Relaxed structures from a DFT study of Ru(C2H4)F4 adsorbed on Ru(0001)

They can include metastable forms and reference structures, such as a clean host or a free molecule. Learned potentials proposed many of the starting structures, and made any amorphous part.

A slab (C2F4H4Ru65), relaxed in rev-vdW-DF2 with the first 32 atoms held:
75
Lattice="10.8425 0 0 -5.4212 9.3898 0 0 0 25" pbc="T T F"
Ru 0 1.565 6
Ru 2.711 1.565 6
Ru 5.421 1.565 6
Ru 8.132 1.565 6
Ru -1.355 3.912 6
Ru 1.355 3.912 6
Ru 4.066 3.912 6
Ru 6.777 3.912 6
Ru -2.711 6.26 6
Ru 0 6.26 6
Ru 2.711 6.26 6
Ru 5.421 6.26 6
Ru -4.066 8.607 6
Ru -1.355 8.607 6
Ru 1.355 8.607 6
Ru 4.066 8.607 6
Ru 1.355 0.783 8.138
Ru 4.066 0.783 8.138
Ru 6.777 0.783 8.138
Ru 9.487 0.783 8.138
Ru 0 3.13 8.138
Ru 2.711 3.13 8.138
Ru 5.421 3.13 8.138
Ru 8.132 3.13 8.138
Ru -1.355 5.477 8.138
Ru 1.355 5.477 8.138
Ru 4.066 5.477 8.138
Ru 6.777 5.477 8.138
Ru -2.711 7.825 8.138
Ru 0 7.825 8.138
Ru 2.711 7.825 8.138
Ru 5.421 7.825 8.138
Ru 5.428 1.547 10.306
Ru 0.007 1.552 10.277
Ru 2.715 1.563 10.253
Ru 8.14 1.564 10.254
Ru -1.35 3.911 10.275
Ru 1.364 3.911 10.276
Ru 4.076 3.904 10.271
Ru 6.779 3.904 10.271
Ru -2.708 6.253 10.271
Ru 0.007 6.251 10.268
Ru 2.721 6.255 10.271
Ru 5.428 6.252 10.263
Ru -4.056 8.599 10.264
Ru -1.348 8.61 10.29
Ru 1.359 8.611 10.29
Ru 4.069 8.599 10.264
Ru 1.344 0.788 12.311
Ru 9.505 0.788 12.31
Ru 0.003 3.121 12.324
Ru 2.681 3.157 12.318
Ru 8.172 3.16 12.318
Ru -1.36 5.46 12.322
Ru 1.367 5.463 12.321
Ru 4.07 5.484 12.324
Ru 6.78 5.485 12.325
Ru -2.742 7.786 12.32
Ru 2.745 7.789 12.319
Ru 5.421 7.812 12.327
Ru 3.977 0.751 12.404
Ru 6.871 0.754 12.401
Ru 5.424 3.15 12.351
Ru 0.002 7.804 12.35
F 5.433 2.84 14.408
F 0 8.117 14.41
F 3.411 0.79 14.495
F 7.441 0.756 14.492
Ru 5.426 0.785 14.597
C 5.439 0.088 16.665
C 5.41 1.482 16.67
H 4.472 2.025 16.801
H 6.325 2.063 16.805
H -0.897 8.896 16.797
H 0.956 8.935 16.797

A slab (C2F4H4Ru65), relaxed in rev-vdW-DF2 with the first 32 atoms held:
75
Lattice="10.8425 0 0 -5.4212 9.3898 0 0 0 25" pbc="T T F"
Ru 0 1.565 6
Ru 2.711 1.565 6
Ru 5.421 1.565 6
Ru 8.132 1.565 6
Ru -1.355 3.912 6
Ru 1.355 3.912 6
Ru 4.066 3.912 6
Ru 6.777 3.912 6
Ru -2.711 6.26 6
Ru 0 6.26 6
Ru 2.711 6.26 6
Ru 5.421 6.26 6
Ru -4.066 8.607 6
Ru -1.355 8.607 6
Ru 1.355 8.607 6
Ru 4.066 8.607 6
Ru 1.355 0.783 8.138
Ru 4.066 0.783 8.138
Ru 6.777 0.783 8.138
Ru 9.487 0.783 8.138
Ru 0 3.13 8.138
Ru 2.711 3.13 8.138
Ru 5.421 3.13 8.138
Ru 8.132 3.13 8.138
Ru -1.355 5.477 8.138
Ru 1.355 5.477 8.138
Ru 4.066 5.477 8.138
Ru 6.777 5.477 8.138
Ru -2.711 7.825 8.138
Ru 0 7.825 8.138
Ru 2.711 7.825 8.138
Ru 5.421 7.825 8.138
Ru -1.348 8.607 10.238
Ru -0.007 1.568 10.291
Ru 2.722 1.565 10.274
Ru 5.417 1.571 10.26
Ru 8.142 1.556 10.261
Ru -1.35 3.901 10.265
Ru 1.359 3.909 10.275
Ru 4.073 3.92 10.275
Ru 6.784 3.906 10.294
Ru 2.724 6.248 10.281
Ru -2.717 6.266 10.268
Ru 0.021 6.264 10.265
Ru 5.423 6.261 10.278
Ru -4.066 8.597 10.267
Ru 1.364 8.593 10.254
Ru 4.076 8.617 10.291
Ru 4.07 0.745 12.32
Ru 1.338 0.798 12.313
Ru 6.751 0.774 12.314
Ru 0.065 3.137 12.327
Ru 2.688 3.144 12.322
Ru -1.347 5.463 12.316
Ru 1.37 5.466 12.324
Ru 4.059 5.493 12.331
Ru 0.001 7.846 12.33
Ru 2.715 7.78 12.323
Ru 5.424 7.819 12.325
Ru -2.695 7.862 12.33
Ru 9.523 0.767 12.409
Ru 5.404 3.124 12.371
Ru 8.153 3.236 12.428
Ru 6.779 5.498 12.352
F -1.375 8.542 13.991
C -2.58 4.695 14.077
H -1.674 5.376 14.274
Ru 7.47 1.518 14.403
F 5.726 2.659 14.441
H 7.359 5.256 14.442
F 9.237 0.534 14.524
C 8.455 3.393 14.79
H -1.332 3.169 15.001
H 7.838 3.35 15.711
F 6.817 0.565 15.901

A slab (C2F4H4Ru65), relaxed in rev-vdW-DF2 with the first 32 atoms held:
75
Lattice="10.8425 0 0 -5.4212 9.3898 0 0 0 25" pbc="T T F"
Ru 0 1.565 6
Ru 2.711 1.565 6
Ru 5.421 1.565 6
Ru 8.132 1.565 6
Ru -1.355 3.912 6
Ru 1.355 3.912 6
Ru 4.066 3.912 6
Ru 6.777 3.912 6
Ru -2.711 6.26 6
Ru 0 6.26 6
Ru 2.711 6.26 6
Ru 5.421 6.26 6
Ru -4.066 8.607 6
Ru -1.355 8.607 6
Ru 1.355 8.607 6
Ru 4.066 8.607 6
Ru 1.355 0.783 8.138
Ru 4.066 0.783 8.138
Ru 6.777 0.783 8.138
Ru 9.487 0.783 8.138
Ru 0 3.13 8.138
Ru 2.711 3.13 8.138
Ru 5.421 3.13 8.138
Ru 8.132 3.13 8.138
Ru -1.355 5.477 8.138
Ru 1.355 5.477 8.138
Ru 4.066 5.477 8.138
Ru 6.777 5.477 8.138
Ru -2.711 7.825 8.138
Ru 0 7.825 8.138
Ru 2.711 7.825 8.138
Ru 5.421 7.825 8.138
Ru 0.008 1.561 10.253
Ru 2.719 1.559 10.275
Ru 5.425 1.563 10.267
Ru 8.143 1.556 10.29
Ru -1.354 3.908 10.263
Ru 1.354 3.913 10.274
Ru 4.075 3.908 10.275
Ru 6.784 3.913 10.27
Ru -2.706 6.257 10.261
Ru 0.005 6.261 10.263
Ru 2.718 6.254 10.253
Ru 5.423 6.262 10.271
Ru -4.066 8.604 10.271
Ru -1.352 8.601 10.27
Ru 1.369 8.602 10.29
Ru 4.059 8.611 10.307
Ru 1.401 0.8 12.318
Ru 4.052 0.78 12.321
Ru 0.02 3.14 12.312
Ru 2.708 3.131 12.325
Ru 5.417 3.143 12.321
Ru 8.122 3.176 12.32
Ru 4.074 5.428 12.318
Ru -1.365 5.483 12.329
Ru 1.356 5.455 12.311
Ru 6.786 5.474 12.324
Ru -2.703 7.819 12.324
Ru -0.045 7.81 12.32
Ru 5.442 7.812 12.35
Ru 6.765 0.789 12.351
Ru 9.513 0.881 12.406
Ru 2.639 7.752 12.405
F 7.037 0.633 14.411
F 5.176 7.963 14.409
F 9.813 1.354 14.495
F 2.379 7.252 14.493
Ru 3.398 8.991 14.594
C 4.006 8.657 16.669
C 2.779 9.321 16.662
H 8.147 1.013 16.796
H 4.059 7.574 16.8
H 1.843 8.773 16.789
H 4.941 9.205 16.802

A slab (C2F4H4Ru65), relaxed in rev-vdW-DF2 with the first 32 atoms held:
75
Lattice="10.8425 0 0 -5.4212 9.3898 0 0 0 25" pbc="T T F"
Ru 0 1.565 6
Ru 2.711 1.565 6
Ru 5.421 1.565 6
Ru 8.132 1.565 6
Ru -1.355 3.912 6
Ru 1.355 3.912 6
Ru 4.066 3.912 6
Ru 6.777 3.912 6
Ru -2.711 6.26 6
Ru 0 6.26 6
Ru 2.711 6.26 6
Ru 5.421 6.26 6
Ru -4.066 8.607 6
Ru -1.355 8.607 6
Ru 1.355 8.607 6
Ru 4.066 8.607 6
Ru 1.355 0.783 8.138
Ru 4.066 0.783 8.138
Ru 6.777 0.783 8.138
Ru 9.487 0.783 8.138
Ru 0 3.13 8.138
Ru 2.711 3.13 8.138
Ru 5.421 3.13 8.138
Ru 8.132 3.13 8.138
Ru -1.355 5.477 8.138
Ru 1.355 5.477 8.138
Ru 4.066 5.477 8.138
Ru 6.777 5.477 8.138
Ru -2.711 7.825 8.138
Ru 0 7.825 8.138
Ru 2.711 7.825 8.138
Ru 5.421 7.825 8.138
Ru -1.341 3.905 10.245
Ru 0.004 1.569 10.263
Ru 2.729 1.571 10.253
Ru 5.43 1.559 10.269
Ru 8.149 1.567 10.298
Ru 1.359 3.907 10.284
Ru 4.075 3.914 10.286
Ru 6.777 3.905 10.273
Ru 5.418 6.25 10.274
Ru -2.702 6.261 10.259
Ru 0.006 6.256 10.274
Ru 2.716 6.255 10.277
Ru -4.07 8.591 10.253
Ru -1.352 8.606 10.27
Ru 1.367 8.607 10.274
Ru 4.077 8.606 10.292
Ru 1.427 0.763 12.294
Ru 4.07 0.764 12.316
Ru 6.76 0.781 12.326
Ru 5.44 3.131 12.323
Ru 1.368 5.505 12.331
Ru 4.067 5.47 12.331
Ru 6.758 5.469 12.307
Ru 0.016 7.827 12.326
Ru 2.687 7.807 12.327
Ru -2.698 7.853 12.311
Ru 9.44 0.748 12.412
Ru 2.699 3.117 12.372
Ru 8.103 3.144 12.359
Ru -0.01 3.199 12.42
Ru -1.343 5.478 12.351
Ru 5.443 7.814 12.356
C -1.347 3.936 14.033
H 8.465 3.48 14.278
H -1.464 5.053 14.295
F 5.899 8.183 14.269
Ru 0.402 1.446 14.395
F 2.264 2.496 14.378
F 9.398 0.665 14.526
C -0.339 3.317 14.963
H 0.503 3.984 15.194
H -0.796 2.932 15.891
F 0.901 1.098 16.189

A slab (C2F4H4Ru65), relaxed in rev-vdW-DF2 with the first 32 atoms held:
75
Lattice="10.8425 0 0 -5.4212 9.3898 0 0 0 25" pbc="T T F"
Ru 0 1.565 6
Ru 2.711 1.565 6
Ru 5.421 1.565 6
Ru 8.132 1.565 6
Ru -1.355 3.912 6
Ru 1.355 3.912 6
Ru 4.066 3.912 6
Ru 6.777 3.912 6
Ru -2.711 6.26 6
Ru 0 6.26 6
Ru 2.711 6.26 6
Ru 5.421 6.26 6
Ru -4.066 8.607 6
Ru -1.355 8.607 6
Ru 1.355 8.607 6
Ru 4.066 8.607 6
Ru 1.355 0.783 8.138
Ru 4.066 0.783 8.138
Ru 6.777 0.783 8.138
Ru 9.487 0.783 8.138
Ru 0 3.13 8.138
Ru 2.711 3.13 8.138
Ru 5.421 3.13 8.138
Ru 8.132 3.13 8.138
Ru -1.355 5.477 8.138
Ru 1.355 5.477 8.138
Ru 4.066 5.477 8.138
Ru 6.777 5.477 8.138
Ru -2.711 7.825 8.138
Ru 0 7.825 8.138
Ru 2.711 7.825 8.138
Ru 5.421 7.825 8.138
Ru -1.349 3.908 10.239
Ru -1.352 8.608 10.235
Ru 0.003 1.565 10.266
Ru 2.727 1.567 10.265
Ru 5.425 1.565 10.275
Ru 8.148 1.565 10.3
Ru 1.359 3.902 10.289
Ru 4.076 3.915 10.283
Ru 6.78 3.901 10.274
Ru -2.709 6.258 10.268
Ru 0.014 6.258 10.275
Ru 2.718 6.257 10.272
Ru 5.422 6.25 10.278
Ru -4.063 8.589 10.255
Ru 1.366 8.6 10.275
Ru 4.071 8.61 10.279
Ru 4.072 0.745 12.321
Ru 1.395 0.778 12.321
Ru 6.798 0.792 12.318
Ru 5.45 3.141 12.323
Ru -1.352 5.463 12.326
Ru 1.379 5.506 12.325
Ru 4.072 5.486 12.33
Ru 6.748 5.485 12.315
Ru -2.706 7.836 12.325
Ru -0.007 7.829 12.339
Ru 2.704 7.807 12.325
Ru 5.419 7.781 12.319
Ru 9.459 0.731 12.396
Ru 2.716 3.136 12.367
Ru 8.103 3.126 12.366
Ru 0.001 3.208 12.444
C -1.389 3.969 14.021
F -1.314 8.572 13.979
H 8.455 3.493 14.318
H -1.497 5.087 14.276
Ru 0.747 1.515 14.428
F 9.816 0.509 14.503
F 2.474 2.65 14.45
C -0.269 3.368 14.81
H 0.491 4.1 15.115
H -0.661 2.806 15.684
F 1.401 0.562 15.926
